Relaxed surfaces of BSb4Cu15Te20 (I-4)

Miller indices refer to the conventional cell with roughly a = 13.3 Å, c = 12.0 Å. A slab's termination, or an adsorbate's site, needn't be the most stable one. Unless it was free, the lattice is the bulk crystal's, which may come from another functional.

A (312) slab (3 B, 45 Cu, 12 Sb and 60 Te atoms), relaxed in RPBE with the first 40 atoms held:
120
Lattice="11.4517 0 0 1.5729 28.3265 0 0 0 22.6745" pbc="T T F"
Te 3.281 10.4 10.673
Te 8.989 0.636 10.813
Te 2.663 25.911 10.812
Te 1.415 1.726 10.875
Te 5.916 3.263 10.911
Te 2.404 6.375 10.861
Te 10.858 8.972 10.869
Te 7.264 11.991 10.908
Te 11.319 13.098 10.874
Te 4.271 14.709 10.92
Te 12.182 17.775 10.907
Te 9.617 24.376 10.913
Te 6.457 7.372 10.969
Te 5.049 19.12 11.049
Te 8.691 20.35 11.054
Te 5.773 22.895 11.079
Te 9.793 4.714 11.212
Te 8.173 16.087 11.163
Te 1.504 21.72 11.154
Te 6.533 27.352 11.262
Cu 4.092 8.144 11.739
Cu 0.934 10.886 11.729
Sb 3.221 3.769 11.812
Cu 11.452 6.627 11.847
Cu 4.8 12.275 11.769
Cu 8.982 13.708 11.847
Cu 5.73 16.705 11.801
Cu 2.557 19.431 11.808
B 6.512 20.79 11.847
Cu 3.3 23.535 11.789
Sb 11.457 26.419 11.811
Cu 4.043 27.871 11.847
Cu 6.635 0.959 11.944
Sb 8.203 9.453 11.912
Sb 1.595 15.192 11.855
Cu 9.741 18.063 11.888
Cu 10.457 22.109 11.858
Cu 7.261 24.905 11.871
Cu 10.566 2.353 11.972
Cu 7.356 5.132 12.001
Te 12.153 24.232 7.244
Te 4.042 1.612 7.306
Te 8.062 2.796 7.321
Te 0.966 4.366 7.31
Te 10.852 15.496 7.282
Te 7.279 18.5 7.324
Te 4.186 21.202 7.337
Te 9.071 26.908 7.277
Te 8.932 7.376 7.351
Te 6.357 13.922 7.417
Te 11.214 19.675 7.438
Te 0.019 0.047 7.535
Te 5.368 9.965 7.461
Te 2.562 12.43 7.477
Te 4.784 25.316 7.509
Te 4.904 5.761 7.605
Te 1.813 8.766 7.598
Te 9.743 11.361 7.647
Te 3.304 16.935 7.746
Te 8.115 22.637 7.79
Cu 9.017 0.521 8.174
Cu 1.604 1.979 8.238
Cu 2.473 6.306 8.241
Cu 11.539 13.118 8.232
Cu 2.362 26.02 8.206
Cu 5.707 3.39 8.281
Sb 9.796 4.834 8.309
Cu 6.478 7.683 8.318
Cu 10.74 9.057 8.254
Cu 7.244 11.648 8.296
Cu 3.989 14.505 8.299
Sb 8.209 15.984 8.269
Cu 12.282 17.444 8.299
Sb 1.555 21.722 8.279
Cu 9.757 24.568 8.278
B 3.273 10.406 8.398
Cu 4.881 18.877 8.401
Cu 8.864 20.271 8.429
Sb 6.5 27.431 8.366
Cu 5.677 23.043 8.458
Te 6.541 20.814 14.149
Te 4.194 8.012 14.372
Te 0.862 10.907 14.373
Te 4.905 12.262 14.412
Te 5.74 16.614 14.448
Te 3.274 23.693 14.44
Te 11.444 6.659 14.461
Te 9.076 13.668 14.48
Te 9.84 17.966 14.524
Te 2.526 19.425 14.464
Te 10.613 22.268 14.491
Te 7.383 25.188 14.516
Te 4.043 28.058 14.48
Te 6.745 1.216 14.62
Te 10.37 2.46 14.626
B 8.185 2.887 14.722
Te 7.439 4.984 14.67
Cu 7.389 18.5 14.745
Cu 4.13 21.345 14.745
Cu 8.111 22.755 14.682
Te 3.158 3.795 14.81
Cu 4.935 5.594 14.805
Te 11.425 26.465 14.845
Cu 11.419 0.114 14.85
Cu 4.235 1.52 14.864
Cu 0.677 4.279 14.879
Cu 5.733 9.939 14.946
Cu 9.849 11.269 14.933
Cu 2.485 12.761 14.922
Te 1.64 15.133 14.932
Cu 3.282 17.048 14.939
Cu 12.289 24.101 14.946
Cu 9.001 27.111 14.885
Cu 8.996 6.979 14.984
Te 8.185 9.369 15.031
Cu 10.616 15.606 14.994
Sb 1.726 8.536 15.738
Sb 6.548 14.177 15.747
Sb 11.486 19.89 15.833
Sb 4.853 25.63 15.805

A (312) slab (3 B, 45 Cu, 12 Sb and 60 Te atoms), relaxed in RPBE with the first 60 atoms held:
120
Lattice="11.4517 0 0 1.5729 28.3265 0 0 0 22.6745" pbc="T T F"
Te 10.852 15.496 6.032
Te 12.153 24.232 5.994
Te 9.071 26.908 6.027
Te 4.042 1.612 6.056
Te 8.062 2.796 6.071
Te 0.966 4.366 6.06
Te 8.932 7.376 6.101
Te 7.279 18.5 6.074
Te 4.186 21.202 6.087
Te 5.368 9.965 6.211
Te 2.562 12.43 6.227
Te 6.357 13.922 6.167
Te 11.214 19.675 6.188
Te 0.019 0.047 6.285
Te 1.813 8.766 6.348
Te 4.784 25.316 6.259
Te 4.904 5.761 6.355
Te 9.743 11.361 6.397
Te 3.304 16.935 6.496
Te 8.115 22.637 6.54
Cu 9.017 0.521 6.924
Cu 1.604 1.979 6.988
Cu 5.707 3.39 7.031
Cu 2.473 6.306 6.991
Cu 10.74 9.057 7.004
Cu 7.244 11.648 7.046
Cu 11.539 13.118 6.982
Cu 3.989 14.505 7.049
Sb 8.209 15.984 7.019
Cu 12.282 17.444 7.049
Sb 1.555 21.722 7.029
Cu 9.757 24.568 7.028
Cu 2.362 26.02 6.956
Sb 9.796 4.834 7.059
Cu 6.478 7.683 7.068
B 3.273 10.406 7.148
Sb 6.5 27.431 7.116
Cu 4.881 18.877 7.151
Cu 8.864 20.271 7.179
Cu 5.677 23.043 7.208
Te 3.281 10.4 9.423
Te 8.989 0.636 9.563
Te 1.415 1.726 9.625
Te 2.404 6.375 9.611
Te 10.858 8.972 9.619
Te 11.319 13.098 9.624
Te 2.663 25.911 9.562
Te 5.916 3.263 9.661
Te 6.457 7.372 9.719
Te 7.264 11.991 9.658
Te 4.271 14.709 9.67
Te 12.182 17.775 9.657
Te 9.617 24.376 9.663
Te 5.049 19.12 9.799
Te 8.691 20.35 9.804
Te 5.773 22.895 9.829
Te 8.173 16.087 9.913
Te 1.504 21.72 9.904
Te 9.793 4.714 9.962
Te 6.533 27.352 10.012
Cu 4.078 8.135 10.48
Cu 0.933 10.88 10.474
Cu 4.814 12.287 10.453
B 6.51 20.787 10.53
Cu 3.303 23.549 10.508
Cu 6.622 0.949 10.624
Cu 11.46 6.64 10.556
Cu 8.975 13.695 10.592
Cu 5.721 16.688 10.58
Cu 9.753 18.067 10.589
Cu 2.538 19.418 10.602
Cu 10.445 22.109 10.619
Cu 4.029 27.86 10.591
Cu 10.588 2.33 10.664
Sb 3.225 3.76 10.694
Cu 7.327 5.15 10.718
Cu 7.271 24.887 10.665
Sb 11.452 26.423 10.705
Sb 8.197 9.438 10.829
Sb 1.586 15.188 10.795
Te 6.541 20.807 12.849
Te 4.197 8.01 13.111
Te 0.855 10.911 13.114
Te 4.893 12.25 13.113
Te 11.438 6.651 13.177
Te 9.08 13.654 13.22
Te 5.722 16.608 13.214
Te 9.85 17.937 13.234
Te 2.533 19.4 13.24
Te 10.618 22.267 13.245
Te 3.262 23.694 13.166
Te 4.037 28.057 13.222
Te 6.743 1.214 13.316
Te 10.371 2.457 13.329
Te 7.391 25.194 13.288
Te 7.441 4.984 13.392
Cu 7.397 18.49 13.448
Cu 8.108 22.748 13.395
B 8.185 2.885 13.452
Cu 4.13 21.343 13.459
Cu 4.235 1.517 13.643
Cu 4.932 5.593 13.583
Cu 11.417 0.112 13.652
Te 3.158 3.794 13.724
Cu 0.673 4.277 13.66
Cu 5.742 9.939 13.71
Cu 9.838 11.247 13.707
Cu 2.487 12.755 13.721
Cu 12.286 24.106 13.738
Cu 9.005 27.121 13.696
Cu 8.999 6.979 13.771
Cu 10.626 15.585 13.794
Cu 3.268 17.021 13.77
Te 11.425 26.47 13.807
Te 8.179 9.358 14.001
Te 1.641 15.111 13.989
Sb 1.718 8.529 14.464
Sb 6.538 14.149 14.471
Sb 4.84 25.624 14.545
Sb 11.468 19.867 14.569

A (312) slab (3 B, 45 Cu, 12 Sb and 60 Te atoms), relaxed in RPBE with the first 60 atoms held:
120
Lattice="11.4517 0 0 1.5729 28.3265 0 0 0 22.6745" pbc="T T F"
Sb 11.486 19.89 5.591
Sb 4.853 25.63 5.62
Sb 1.726 8.536 5.687
Sb 6.548 14.177 5.677
Cu 8.996 6.979 6.441
Te 8.185 9.369 6.393
Cu 10.616 15.606 6.431
Cu 0.677 4.279 6.546
Cu 5.733 9.939 6.479
Cu 9.849 11.269 6.492
Cu 2.485 12.761 6.503
Te 1.64 15.133 6.493
Cu 3.282 17.048 6.486
Cu 12.289 24.101 6.479
Cu 9.001 27.111 6.539
Cu 11.419 0.114 6.574
Cu 4.235 1.52 6.56
Te 3.158 3.795 6.615
Cu 4.935 5.594 6.619
Te 11.425 26.465 6.58
B 8.185 2.887 6.702
Cu 7.389 18.5 6.679
Cu 4.13 21.345 6.68
Cu 8.111 22.755 6.742
Te 6.745 1.216 6.804
Te 10.37 2.46 6.798
Te 7.439 4.984 6.755
Te 9.076 13.668 6.944
Te 9.84 17.966 6.9
Te 10.613 22.268 6.934
Te 7.383 25.188 6.909
Te 4.043 28.058 6.945
Te 11.444 6.659 6.963
Te 4.905 12.262 7.013
Te 5.74 16.614 6.977
Te 2.526 19.425 6.96
Te 3.274 23.693 6.985
Te 4.194 8.012 7.053
Te 0.862 10.907 7.052
Te 6.541 20.814 7.275
Cu 7.356 5.132 9.423
Cu 6.635 0.959 9.481
Cu 10.566 2.353 9.453
Sb 8.203 9.453 9.513
Cu 9.741 18.063 9.536
Sb 3.221 3.769 9.612
Cu 11.452 6.627 9.577
Cu 8.982 13.708 9.577
Sb 1.595 15.192 9.57
Cu 5.73 16.705 9.623
Cu 2.557 19.431 9.617
B 6.512 20.79 9.577
Cu 10.457 22.109 9.567
Cu 3.3 23.535 9.636
Cu 7.261 24.905 9.554
Sb 11.457 26.419 9.614
Cu 4.043 27.871 9.577
Cu 4.092 8.144 9.686
Cu 0.934 10.886 9.695
Cu 4.8 12.275 9.656
Te 6.543 27.355 10.207
Te 9.81 4.741 10.271
Te 8.185 16.088 10.314
Te 1.515 21.741 10.28
Te 5.769 22.892 10.343
Te 5.046 19.113 10.371
Te 8.691 20.351 10.357
Te 5.911 3.26 10.519
Te 6.453 7.399 10.525
Te 4.263 14.713 10.547
Te 12.197 17.771 10.531
Te 8.965 0.645 10.572
Te 1.435 1.734 10.573
Te 2.399 6.401 10.61
Te 10.867 8.971 10.603
Te 3.301 10.424 10.61
Te 7.263 11.972 10.554
Te 11.32 13.084 10.612
Te 9.609 24.368 10.568
Te 2.676 25.896 10.598
B 3.285 10.416 12.901
Cu 4.888 18.883 13.026
Cu 8.869 20.279 12.983
Cu 5.685 23.045 12.966
Cu 12.295 17.449 13.141
Sb 6.508 27.423 13.096
Cu 9.024 0.528 13.215
Cu 1.623 1.99 13.212
Cu 5.717 3.388 13.153
Sb 9.814 4.842 13.168
Cu 2.49 6.295 13.213
Cu 6.491 7.682 13.162
Cu 10.724 9.066 13.203
Cu 7.254 11.664 13.164
Cu 11.533 13.126 13.236
Cu 4.006 14.517 13.16
Sb 8.22 15.998 13.201
Sb 1.561 21.73 13.154
Cu 9.777 24.585 13.189
Cu 2.378 26.019 13.206
Te 8.126 22.647 13.626
Te 1.832 8.785 13.739
Te 3.314 16.945 13.708
Te 9.742 11.367 13.83
Te 0.025 0.049 13.858
Te 4.918 5.754 13.853
Te 5.345 9.98 13.918
Te 2.579 12.41 13.892
Te 4.787 25.305 13.939
Te 11.216 19.682 13.986
Te 4.058 1.612 14.136
Te 8.075 2.791 14.109
Te 8.941 7.382 14.133
Te 6.37 13.938 14.05
Te 7.286 18.525 14.113
Te 4.194 21.207 14.089
Te 0.985 4.368 14.164
Te 10.87 15.509 14.178
Te 12.176 24.241 14.201
Te 9.093 26.929 14.166

A (312) slab with H2O added as an adsorbate (3 B, 45 Cu, 2 H, 1 O, 12 Sb and 60 Te atoms), relaxed in RPBE with the first 60 atoms held:
123
Lattice="11.4517 0 0 1.5729 28.3265 0 0 0 22.6745" pbc="T T F"
Te 10.852 15.496 6.032
Te 12.153 24.232 5.994
Te 9.071 26.908 6.027
Te 4.042 1.612 6.056
Te 8.062 2.796 6.071
Te 0.966 4.366 6.06
Te 8.932 7.376 6.101
Te 7.279 18.5 6.074
Te 4.186 21.202 6.087
Te 5.368 9.965 6.211
Te 2.562 12.43 6.227
Te 6.357 13.922 6.167
Te 11.214 19.675 6.188
Te 0.019 0.047 6.285
Te 1.813 8.766 6.348
Te 4.784 25.316 6.259
Te 4.904 5.761 6.355
Te 9.743 11.361 6.397
Te 3.304 16.935 6.496
Te 8.115 22.637 6.54
Cu 9.017 0.521 6.924
Cu 1.604 1.979 6.988
Cu 5.707 3.39 7.031
Cu 2.473 6.306 6.991
Cu 10.74 9.057 7.004
Cu 7.244 11.648 7.046
Cu 11.539 13.118 6.982
Cu 3.989 14.505 7.049
Sb 8.209 15.984 7.019
Cu 12.282 17.444 7.049
Sb 1.555 21.722 7.029
Cu 9.757 24.568 7.028
Cu 2.362 26.02 6.956
Sb 9.796 4.834 7.059
Cu 6.478 7.683 7.068
B 3.273 10.406 7.148
Sb 6.5 27.431 7.116
Cu 4.881 18.877 7.151
Cu 8.864 20.271 7.179
Cu 5.677 23.043 7.208
Te 3.281 10.4 9.423
Te 8.989 0.636 9.563
Te 1.415 1.726 9.625
Te 2.404 6.375 9.611
Te 10.858 8.972 9.619
Te 11.319 13.098 9.624
Te 2.663 25.911 9.562
Te 5.916 3.263 9.661
Te 6.457 7.372 9.719
Te 7.264 11.991 9.658
Te 4.271 14.709 9.67
Te 12.182 17.775 9.657
Te 9.617 24.376 9.663
Te 5.049 19.12 9.799
Te 8.691 20.35 9.804
Te 5.773 22.895 9.829
Te 8.173 16.087 9.913
Te 1.504 21.72 9.904
Te 9.793 4.714 9.962
Te 6.533 27.352 10.012
Cu 4.081 8.134 10.49
Cu 0.936 10.874 10.489
Cu 4.813 12.282 10.468
B 6.506 20.784 10.534
Cu 3.306 23.553 10.514
Cu 6.623 0.95 10.631
Cu 11.462 6.64 10.563
Cu 8.972 13.701 10.594
Cu 5.725 16.694 10.597
Cu 9.742 18.064 10.599
Cu 2.545 19.423 10.599
Cu 10.445 22.109 10.623
Cu 4.029 27.862 10.593
Cu 10.588 2.33 10.666
Sb 3.225 3.76 10.692
Cu 7.326 5.15 10.724
Cu 7.274 24.885 10.674
Sb 11.456 26.418 10.689
Sb 8.195 9.446 10.799
Sb 1.588 15.194 10.816
Te 6.561 20.76 12.849
Te 4.193 8.04 13.126
Te 0.908 11.031 13.117
Te 4.792 12.345 13.125
Te 11.428 6.696 13.186
Te 9.133 13.728 13.204
Te 5.638 16.613 13.225
Te 9.903 17.82 13.227
Te 2.559 19.307 13.224
Te 10.644 22.23 13.246
Te 3.322 23.567 13.164
Te 4.043 28.032 13.226
Te 6.751 1.207 13.327
Te 10.378 2.467 13.335
Te 7.409 25.168 13.296
Te 7.434 4.991 13.398
Cu 7.439 18.407 13.366
Cu 8.127 22.713 13.368
B 8.188 2.889 13.454
Cu 11.415 0.109 13.633
Cu 4.233 1.51 13.633
Cu 0.67 4.313 13.645
Cu 4.92 5.61 13.585
Cu 9.859 11.293 13.637
Te 3.154 3.794 13.711
Cu 8.972 7.023 13.728
Cu 5.694 10.036 13.654
Cu 4.182 21.222 13.737
Cu 12.347 24.063 13.693
Cu 9.031 27.105 13.674
Te 11.455 26.429 13.758
Te 8.149 9.424 13.88
Cu 2.412 12.989 13.915
Cu 3.148 16.885 13.93
Cu 10.849 15.513 13.956
Sb 6.557 14.173 14.439
Sb 1.706 8.606 14.45
Sb 11.488 19.799 14.533
Sb 4.831 25.57 14.526
Te 1.663 15.144 14.997
O 4.538 20.974 16.214
H 4.228 20.067 16.379
H 5.483 20.947 16.439

A (312) slab with H2O added as an adsorbate (3 B, 45 Cu, 2 H, 1 O, 12 Sb and 60 Te atoms), relaxed in RPBE with the first 60 atoms held:
123
Lattice="11.4517 0 0 1.5729 28.3265 0 0 0 22.6745" pbc="T T F"
Sb 11.486 19.89 5.591
Sb 4.853 25.63 5.62
Sb 1.726 8.536 5.687
Sb 6.548 14.177 5.677
Cu 8.996 6.979 6.441
Te 8.185 9.369 6.393
Cu 10.616 15.606 6.431
Cu 0.677 4.279 6.546
Cu 5.733 9.939 6.479
Cu 9.849 11.269 6.492
Cu 2.485 12.761 6.503
Te 1.64 15.133 6.493
Cu 3.282 17.048 6.486
Cu 12.289 24.101 6.479
Cu 9.001 27.111 6.539
Cu 11.419 0.114 6.574
Cu 4.235 1.52 6.56
Te 3.158 3.795 6.615
Cu 4.935 5.594 6.619
Te 11.425 26.465 6.58
B 8.185 2.887 6.702
Cu 7.389 18.5 6.679
Cu 4.13 21.345 6.68
Cu 8.111 22.755 6.742
Te 6.745 1.216 6.804
Te 10.37 2.46 6.798
Te 7.439 4.984 6.755
Te 9.076 13.668 6.944
Te 9.84 17.966 6.9
Te 10.613 22.268 6.934
Te 7.383 25.188 6.909
Te 4.043 28.058 6.945
Te 11.444 6.659 6.963
Te 4.905 12.262 7.013
Te 5.74 16.614 6.977
Te 2.526 19.425 6.96
Te 3.274 23.693 6.985
Te 4.194 8.012 7.053
Te 0.862 10.907 7.052
Te 6.541 20.814 7.275
Cu 7.356 5.132 9.423
Cu 6.635 0.959 9.481
Cu 10.566 2.353 9.453
Sb 8.203 9.453 9.513
Cu 9.741 18.063 9.536
Sb 3.221 3.769 9.612
Cu 11.452 6.627 9.577
Cu 8.982 13.708 9.577
Sb 1.595 15.192 9.57
Cu 5.73 16.705 9.623
Cu 2.557 19.431 9.617
B 6.512 20.79 9.577
Cu 10.457 22.109 9.567
Cu 3.3 23.535 9.636
Cu 7.261 24.905 9.554
Sb 11.457 26.419 9.614
Cu 4.043 27.871 9.577
Cu 4.092 8.144 9.686
Cu 0.934 10.886 9.695
Cu 4.8 12.275 9.656
Te 6.543 27.354 10.203
Te 9.811 4.74 10.269
Te 8.184 16.088 10.319
Te 1.515 21.74 10.276
Te 5.767 22.892 10.345
Te 5.046 19.113 10.372
Te 8.692 20.35 10.357
Te 5.91 3.259 10.521
Te 6.454 7.399 10.526
Te 12.196 17.769 10.528
Te 8.966 0.643 10.571
Te 1.437 1.735 10.576
Te 2.398 6.399 10.611
Te 10.864 8.972 10.603
Te 3.303 10.424 10.609
Te 7.261 11.972 10.555
Te 11.321 13.085 10.61
Te 4.263 14.713 10.55
Te 9.609 24.368 10.571
Te 2.673 25.895 10.597
B 3.298 10.415 12.9
Cu 4.903 18.884 13.028
Cu 8.872 20.278 12.983
Cu 5.691 23.042 12.968
Cu 12.314 17.465 13.139
Sb 1.568 21.73 13.148
Sb 6.514 27.422 13.091
Cu 9.04 0.519 13.214
Cu 1.635 1.988 13.215
Cu 5.732 3.382 13.159
Sb 9.824 4.837 13.165
Cu 2.51 6.288 13.213
Cu 6.506 7.68 13.163
Cu 10.736 9.068 13.206
Cu 7.262 11.671 13.165
Cu 11.551 13.115 13.234
Cu 4.012 14.517 13.166
Sb 8.214 15.995 13.206
Cu 9.786 24.584 13.193
Cu 2.388 26.016 13.208
Te 8.133 22.648 13.633
Te 1.845 8.781 13.737
Te 3.325 16.947 13.718
Te 9.75 11.366 13.83
Te 0.039 0.048 13.868
Te 4.936 5.749 13.859
Te 5.36 9.978 13.91
Te 2.589 12.404 13.901
Te 4.8 25.309 13.945
Te 11.225 19.691 13.99
Te 4.07 1.607 14.141
Te 8.092 2.786 14.113
Te 8.958 7.375 14.134
Te 6.372 13.937 14.062
Te 7.297 18.525 14.119
Te 4.198 21.207 14.091
Te 0.997 4.367 14.161
Te 10.887 15.51 14.151
Te 12.187 24.237 14.2
Te 9.098 26.931 14.165
H 9.598 15.525 17.097
O 8.766 15.56 17.599
H 9.041 15.83 18.489

A (312) slab with NH3 added as an adsorbate (3 B, 45 Cu, 3 H, 1 N, 12 Sb and 60 Te atoms), relaxed in RPBE with the first 60 atoms held:
124
Lattice="11.4517 0 0 1.5729 28.3265 0 0 0 22.6745" pbc="T T F"
Te 10.852 15.496 6.032
Te 12.153 24.232 5.994
Te 9.071 26.908 6.027
Te 4.042 1.612 6.056
Te 8.062 2.796 6.071
Te 0.966 4.366 6.06
Te 8.932 7.376 6.101
Te 7.279 18.5 6.074
Te 4.186 21.202 6.087
Te 5.368 9.965 6.211
Te 2.562 12.43 6.227
Te 6.357 13.922 6.167
Te 11.214 19.675 6.188
Te 0.019 0.047 6.285
Te 1.813 8.766 6.348
Te 4.784 25.316 6.259
Te 4.904 5.761 6.355
Te 9.743 11.361 6.397
Te 3.304 16.935 6.496
Te 8.115 22.637 6.54
Cu 9.017 0.521 6.924
Cu 1.604 1.979 6.988
Cu 5.707 3.39 7.031
Cu 2.473 6.306 6.991
Cu 10.74 9.057 7.004
Cu 7.244 11.648 7.046
Cu 11.539 13.118 6.982
Cu 3.989 14.505 7.049
Sb 8.209 15.984 7.019
Cu 12.282 17.444 7.049
Sb 1.555 21.722 7.029
Cu 9.757 24.568 7.028
Cu 2.362 26.02 6.956
Sb 9.796 4.834 7.059
Cu 6.478 7.683 7.068
B 3.273 10.406 7.148
Sb 6.5 27.431 7.116
Cu 4.881 18.877 7.151
Cu 8.864 20.271 7.179
Cu 5.677 23.043 7.208
Te 3.281 10.4 9.423
Te 8.989 0.636 9.563
Te 1.415 1.726 9.625
Te 2.404 6.375 9.611
Te 10.858 8.972 9.619
Te 11.319 13.098 9.624
Te 2.663 25.911 9.562
Te 5.916 3.263 9.661
Te 6.457 7.372 9.719
Te 7.264 11.991 9.658
Te 4.271 14.709 9.67
Te 12.182 17.775 9.657
Te 9.617 24.376 9.663
Te 5.049 19.12 9.799
Te 8.691 20.35 9.804
Te 5.773 22.895 9.829
Te 8.173 16.087 9.913
Te 1.504 21.72 9.904
Te 9.793 4.714 9.962
Te 6.533 27.352 10.012
Cu 4.081 8.133 10.489
Cu 0.937 10.874 10.489
Cu 4.813 12.282 10.468
B 6.502 20.785 10.533
Cu 3.305 23.55 10.515
Cu 6.624 0.95 10.631
Cu 11.462 6.64 10.563
Cu 8.972 13.7 10.594
Cu 5.726 16.694 10.6
Cu 9.742 18.064 10.595
Cu 2.545 19.425 10.589
Cu 10.445 22.11 10.626
Cu 4.03 27.863 10.591
Cu 10.588 2.33 10.666
Sb 3.225 3.76 10.691
Cu 7.326 5.15 10.724
Cu 7.276 24.884 10.677
Sb 11.457 26.417 10.687
Sb 8.196 9.445 10.799
Sb 1.59 15.193 10.815
Te 6.548 20.76 12.848
Te 4.197 8.037 13.126
Te 0.911 11.032 13.117
Te 4.797 12.344 13.126
Te 11.431 6.693 13.188
Te 9.138 13.725 13.203
Te 5.648 16.618 13.228
Te 9.912 17.816 13.22
Te 2.594 19.351 13.203
Te 10.653 22.231 13.249
Te 3.36 23.511 13.167
Te 4.045 28.033 13.222
Te 6.759 1.196 13.329
Te 10.382 2.463 13.335
Te 7.42 25.161 13.299
Te 7.438 4.985 13.398
Cu 7.451 18.415 13.352
Cu 8.131 22.7 13.354
B 8.192 2.883 13.453
Cu 11.416 0.103 13.629
Cu 4.241 1.506 13.63
Cu 0.675 4.309 13.645
Cu 4.923 5.607 13.583
Cu 9.862 11.289 13.638
Te 3.159 3.789 13.712
Cu 8.974 7.019 13.728
Cu 5.698 10.034 13.655
Cu 12.387 24.049 13.669
Cu 9.051 27.094 13.674
Te 11.473 26.409 13.759
Te 8.153 9.42 13.883
Cu 2.416 12.992 13.91
Cu 10.857 15.509 13.947
Cu 3.147 16.921 13.906
Cu 4.241 21.206 14.004
Sb 1.709 8.605 14.449
Sb 6.562 14.175 14.437
Sb 11.517 19.79 14.509
Sb 4.828 25.561 14.502
Te 1.682 15.161 14.973
N 4.565 21.059 16.123
H 4.691 20.082 16.398
H 5.39 21.567 16.45
H 3.769 21.414 16.657

A (312) slab with NH3 added as an adsorbate (3 B, 45 Cu, 3 H, 1 N, 12 Sb and 60 Te atoms), relaxed in RPBE with the first 60 atoms held:
124
Lattice="11.4517 0 0 1.5729 28.3265 0 0 0 22.6745" pbc="T T F"
Sb 11.486 19.89 5.591
Sb 4.853 25.63 5.62
Sb 1.726 8.536 5.687
Sb 6.548 14.177 5.677
Cu 8.996 6.979 6.441
Te 8.185 9.369 6.393
Cu 10.616 15.606 6.431
Cu 0.677 4.279 6.546
Cu 5.733 9.939 6.479
Cu 9.849 11.269 6.492
Cu 2.485 12.761 6.503
Te 1.64 15.133 6.493
Cu 3.282 17.048 6.486
Cu 12.289 24.101 6.479
Cu 9.001 27.111 6.539
Cu 11.419 0.114 6.574
Cu 4.235 1.52 6.56
Te 3.158 3.795 6.615
Cu 4.935 5.594 6.619
Te 11.425 26.465 6.58
B 8.185 2.887 6.702
Cu 7.389 18.5 6.679
Cu 4.13 21.345 6.68
Cu 8.111 22.755 6.742
Te 6.745 1.216 6.804
Te 10.37 2.46 6.798
Te 7.439 4.984 6.755
Te 9.076 13.668 6.944
Te 9.84 17.966 6.9
Te 10.613 22.268 6.934
Te 7.383 25.188 6.909
Te 4.043 28.058 6.945
Te 11.444 6.659 6.963
Te 4.905 12.262 7.013
Te 5.74 16.614 6.977
Te 2.526 19.425 6.96
Te 3.274 23.693 6.985
Te 4.194 8.012 7.053
Te 0.862 10.907 7.052
Te 6.541 20.814 7.275
Cu 7.356 5.132 9.423
Cu 6.635 0.959 9.481
Cu 10.566 2.353 9.453
Sb 8.203 9.453 9.513
Cu 9.741 18.063 9.536
Sb 3.221 3.769 9.612
Cu 11.452 6.627 9.577
Cu 8.982 13.708 9.577
Sb 1.595 15.192 9.57
Cu 5.73 16.705 9.623
Cu 2.557 19.431 9.617
B 6.512 20.79 9.577
Cu 10.457 22.109 9.567
Cu 3.3 23.535 9.636
Cu 7.261 24.905 9.554
Sb 11.457 26.419 9.614
Cu 4.043 27.871 9.577
Cu 4.092 8.144 9.686
Cu 0.934 10.886 9.695
Cu 4.8 12.275 9.656
Te 6.543 27.353 10.202
Te 9.811 4.738 10.269
Te 8.182 16.087 10.31
Te 5.049 19.114 10.347
Te 1.517 21.736 10.277
Te 8.694 20.351 10.367
Te 5.768 22.89 10.353
Te 5.91 3.258 10.521
Te 6.452 7.396 10.526
Te 12.195 17.77 10.511
Te 8.966 0.641 10.57
Te 1.437 1.734 10.574
Te 2.398 6.398 10.611
Te 10.865 8.97 10.601
Te 3.301 10.424 10.617
Te 7.263 11.969 10.554
Te 11.318 13.084 10.615
Te 4.259 14.747 10.584
Te 9.611 24.367 10.57
Te 2.671 25.895 10.598
B 3.291 10.393 12.91
Cu 4.932 18.884 12.964
Cu 8.877 20.268 12.999
Cu 5.696 23.034 12.981
Cu 12.274 17.417 13.101
Sb 1.565 21.716 13.149
Sb 6.515 27.41 13.09
Cu 9.04 0.507 13.214
Cu 1.633 1.969 13.215
Cu 5.734 3.362 13.159
Sb 9.825 4.823 13.165
Cu 2.518 6.258 13.209
Cu 6.505 7.661 13.164
Cu 10.741 9.042 13.204
Cu 7.268 11.643 13.164
Cu 11.546 13.098 13.241
Cu 4.029 14.413 13.186
Sb 8.212 15.987 13.197
Cu 9.785 24.569 13.192
Cu 2.386 26.005 13.209
Te 3.328 16.892 13.539
Te 1.845 8.746 13.732
Te 8.135 22.636 13.651
Te 9.754 11.334 13.832
Te 0.035 0.035 13.88
Te 4.94 5.728 13.865
Te 5.361 9.957 13.912
Te 2.572 12.363 13.941
Te 4.798 25.303 13.95
Te 11.241 19.665 13.997
Te 4.069 1.592 14.143
Te 8.094 2.773 14.116
Te 8.957 7.359 14.135
Te 6.409 13.912 14.088
Te 7.292 18.514 14.133
Te 4.195 21.176 14.093
Te 0.997 4.348 14.163
Te 10.859 15.485 14.168
Te 12.186 24.225 14.204
Te 9.1 26.917 14.163
N 3.375 17.441 16.056
H 3.456 18.456 16.145
H 4.184 16.999 16.495
H 2.521 17.126 16.52
